Relaxed structures: AgBiF4

Films of AgBiF4 with (101) faces were cut to different thicknesses. Each has the bulk's composition, and bare surfaces. Indices refer to the conventional cell of the ordered crystal (P4/mmm). On the cubic axes of the simpler crystal in which Ag and Bi aren't told apart, (101) is of the type {111}. The in-plane lattice was held at the bulk's, and all atoms relaxed.

The (101) surface of AgBiF4 (P4/mmm), 6.5 Å film, relaxed in HSE06 (VASP):
12
Lattice="7.1179 0 0 0 3.9708 0 0 0 18.0276" pbc="T T F"
F 0.286 0 6.596
F 3.439 1.985 6.647
Ag 4.867 0 7.203
Bi 1.395 1.985 7.457
F 2.362 0 8.197
F 6.135 1.985 8.358
F 1.303 1.985 9.669
F 5.075 0 9.83
Bi 6.043 1.985 10.571
Ag 2.57 0 10.824
F 0.033 0 11.431
F 3.999 1.985 11.38

The (101) surface of AgBiF4 (P4/mmm), 6.5 Å film, relaxed in PBEsol (GPAW):
12
Lattice="7.0065 0 0 0 3.9454 0 0 0 18.0276" pbc="T T F"
F 0.239 0 6.642
F 3.434 1.973 6.671
Ag 4.782 0 7.264
Bi 1.371 1.973 7.462
F 2.359 0 8.21
F 6.026 1.973 8.351
F 1.294 1.973 9.677
F 4.962 0 9.818
Bi 5.95 1.973 10.566
Ag 2.539 0 10.764
F 0.075 0 11.385
F 3.886 1.973 11.356

The (101) surface of AgBiF4 (P4/mmm), 6.5 Å film, relaxed in r2SCAN (VASP):
12
Lattice="7.0282 0 0 0 3.9598 0 0 0 18.0276" pbc="T T F"
F 0.224 0 6.639
F 3.444 1.98 6.672
Ag 4.799 0 7.268
Bi 1.371 1.98 7.446
F 2.356 0 8.189
F 6.044 1.98 8.365
F 1.299 1.98 9.662
F 4.988 0 9.839
Bi 5.972 1.98 10.581
Ag 2.545 0 10.76
F 0.091 0 11.389
F 3.899 1.98 11.355

The (101) surface of AgBiF4 (P4/mmm), 9.8 Å film, relaxed in HSE06 (VASP):
18
Lattice="7.1179 0 0 0 3.9708 0 0 0 21.2864" pbc="T T F"
F 0.29 0 6.482
F 3.382 1.985 6.651
Ag 4.801 0 7.268
Bi 1.301 1.985 7.388
F 2.272 0 8.179
F 6.133 1.985 8.28
F 1.232 1.985 9.655
F 5.031 0 9.96
Ag 2.586 0 10.643
Bi 6.145 1.985 10.643
F 0.14 0 11.326
F 3.939 1.985 11.631
F 6.156 1.985 13.006
F 2.899 0 13.107
Bi 3.87 1.985 13.898
Ag 0.37 0 14.018
F 1.789 1.985 14.635
F 4.881 0 14.804

The (101) surface of AgBiF4 (P4/mmm), 9.8 Å film, relaxed in PBEsol (GPAW):
18
Lattice="7.0065 0 0 0 3.9454 0 0 0 21.2864" pbc="T T F"
F 0.275 0 6.532
F 3.402 1.973 6.677
Ag 4.744 0 7.339
Bi 1.308 1.973 7.409
F 2.3 0 8.208
F 6.034 1.973 8.282
F 1.247 1.973 9.678
F 4.929 0 9.955
Ag 2.545 0 10.643
Bi 6.048 1.973 10.643
F 0.161 0 11.331
F 3.843 1.973 11.608
F 6.062 1.973 13.004
F 2.79 0 13.078
Ag 0.346 0 13.948
Bi 3.782 1.973 13.877
F 1.689 1.973 14.609
F 4.815 0 14.754

The (101) surface of AgBiF4 (P4/mmm), 9.8 Å film, relaxed in r2SCAN (VASP):
18
Lattice="7.0282 0 0 0 3.9598 0 0 0 21.2864" pbc="T T F"
F 0.239 0 6.539
F 3.418 1.98 6.706
Ag 4.765 0 7.331
Bi 1.303 1.98 7.398
F 2.277 0 8.195
F 6.063 1.98 8.286
F 1.252 1.98 9.668
F 4.946 0 9.954
Ag 2.553 0 10.643
Bi 6.067 1.98 10.643
F 0.159 0 11.333
F 3.854 1.98 11.618
F 6.071 1.98 13
F 2.829 0 13.091
Bi 3.803 1.98 13.888
Ag 0.341 0 13.956
F 1.687 1.98 14.58
F 4.867 0 14.748

The (101) surface of AgBiF4 (P4/mmm), 13.0 Å film, relaxed in HSE06 (VASP):
24
Lattice="7.1179 0 0 0 3.9708 0 0 0 24.5452" pbc="T T F"
F 0.274 0 6.494
F 3.385 1.985 6.617
Ag 4.807 0 7.201
Bi 1.318 1.985 7.384
F 2.291 0 8.159
F 6.108 1.985 8.265
F 1.232 1.985 9.626
F 5.014 0 9.88
Bi 6.069 1.985 10.574
Ag 2.554 0 10.684
F 0.088 0 11.315
F 3.945 1.985 11.513
F 6.078 1.985 13.032
F 2.817 0 13.23
Ag 0.351 0 13.861
Bi 3.954 1.985 13.971
F 5.009 0 14.665
F 1.672 1.985 14.919
F 3.915 1.985 16.28
F 0.614 0 16.386
Bi 1.587 1.985 17.161
Ag 5.216 0 17.344
F 6.638 1.985 17.929
F 2.631 0 18.051

The (101) surface of AgBiF4 (P4/mmm), 13.0 Å film, relaxed in PBEsol (GPAW):
24
Lattice="7.0065 0 0 0 3.9454 0 0 0 24.5452" pbc="T T F"
F 0.281 0 6.576
F 3.418 1.973 6.671
Ag 4.761 0 7.299
Bi 1.336 1.973 7.434
F 2.328 0 8.23
F 6.035 1.973 8.28
F 1.254 1.973 9.685
F 4.936 0 9.9
Bi 6 1.973 10.603
Ag 2.53 0 10.697
F 0.122 0 11.367
F 3.857 1.973 11.513
F 6.009 1.973 13.032
F 2.737 0 13.178
Ag 0.329 0 13.848
Bi 3.866 1.973 13.942
F 4.93 0 14.646
F 1.605 1.973 14.86
F 0.531 0 16.315
F 3.831 1.973 16.266
Bi 1.524 1.973 17.111
Ag 5.105 0 17.247
F 6.447 1.973 17.874
F 2.579 0 17.969

The (101) surface of AgBiF4 (P4/mmm), 13.0 Å film, relaxed in r2SCAN (VASP):
24
Lattice="7.0282 0 0 0 3.9598 0 0 0 24.5452" pbc="T T F"
F 0.248 0 6.551
F 3.425 1.98 6.673
Ag 4.776 0 7.278
Bi 1.327 1.98 7.404
F 2.305 0 8.192
F 6.054 1.98 8.275
F 1.257 1.98 9.658
F 4.943 0 9.893
Bi 6.016 1.98 10.594
Ag 2.536 0 10.685
F 0.122 0 11.339
F 3.868 1.98 11.519
F 6.028 1.98 13.027
F 2.746 0 13.206
Ag 0.333 0 13.86
Bi 3.88 1.98 13.951
F 4.953 0 14.652
F 1.611 1.98 14.887
F 3.843 1.98 16.271
F 0.563 0 16.353
Bi 1.542 1.98 17.141
Ag 5.121 0 17.267
F 6.471 1.98 17.872
F 2.62 0 17.994
